Relaxed point defects in Ca2PaN3 (C2/c)

Each is one defect in a periodic cell, named by the atoms that it adds and removes. Nearby atoms may have rearranged, and its site needn't be the most stable one. Unless it was free, the lattice is the bulk crystal's, which may come from another functional.

One N vacancy (Ca24N35Pa12), relaxed in r2SCAN:
71
Lattice="9.1717 -5.2984 -0.0057 18.3434 0 -0.0113 -2.0445 0 11.3905" pbc="T T T"
Ca 16.794 -4.437 -0.011
Ca 13.746 -2.655 -0.008
N 18.678 -4.456 1.619
N 12.561 -4.386 1.611
N 24.789 -4.416 1.591
N 15.88 -2.491 1.607
N 21.992 -2.494 1.588
N 6.723 -1.009 1.579
N 12.779 -1.041 1.585
N 18.93 -1.028 1.559
Ca 14.775 -4.405 2.836
Ca 20.889 -4.406 2.845
Pa 5.602 -2.642 2.838
Pa 17.835 -2.632 2.835
Pa 2.549 -0.874 2.841
Pa 14.784 -0.867 2.838
Ca 8.643 -4.437 2.864
Pa 11.772 -2.643 2.89
Pa 8.632 -0.827 2.895
N 10.864 -4.367 4.063
N 16.979 -4.424 4.084
N 23.107 -4.412 4.069
N 7.599 -2.474 4.065
N 13.661 -2.506 4.084
N 19.781 -2.485 4.071
N 4.509 -1.014 4.117
N 10.634 -0.998 4.139
N 16.742 -1.007 4.116
Ca 12.762 -4.436 5.701
Ca 18.884 -4.423 5.7
Ca 24.988 -4.433 5.691
Ca 3.563 -2.645 5.692
Ca 9.68 -2.639 5.697
Ca 15.789 -2.647 5.692
Ca 6.586 -0.877 5.707
Ca 12.708 -0.862 5.7
Ca 18.819 -0.875 5.694
N 14.843 -4.285 7.244
N 20.956 -4.281 7.244
N 8.733 -4.284 7.252
N 5.684 -2.8 7.288
N 11.802 -2.803 7.291
N 17.916 -2.798 7.287
N 2.376 -0.888 7.291
N 8.487 -0.886 7.295
N 14.606 -0.891 7.28
Pa 10.697 -4.42 8.527
Pa 16.806 -4.423 8.528
Pa 22.922 -4.427 8.517
Pa 7.637 -2.655 8.542
Pa 13.752 -2.654 8.539
Pa 19.867 -2.653 8.53
Ca 4.578 -0.889 8.531
Ca 10.696 -0.895 8.532
Ca 16.805 -0.897 8.52
N 6.532 -4.292 9.794
N 12.655 -4.287 9.817
N 18.77 -4.295 9.821
N 3.479 -2.798 9.792
N 9.596 -2.804 9.783
N 15.709 -2.803 9.781
N 0.666 -0.884 9.79
N 6.783 -0.881 9.785
N 12.895 -0.882 9.779
Ca 8.657 -4.5 11.331
Ca 5.527 -2.65 11.334
Ca 20.857 -4.43 11.368
Ca 17.828 -2.654 11.372
Ca 2.567 -0.871 11.378
Ca 14.794 -0.865 11.375
Ca 8.702 -0.847 11.352
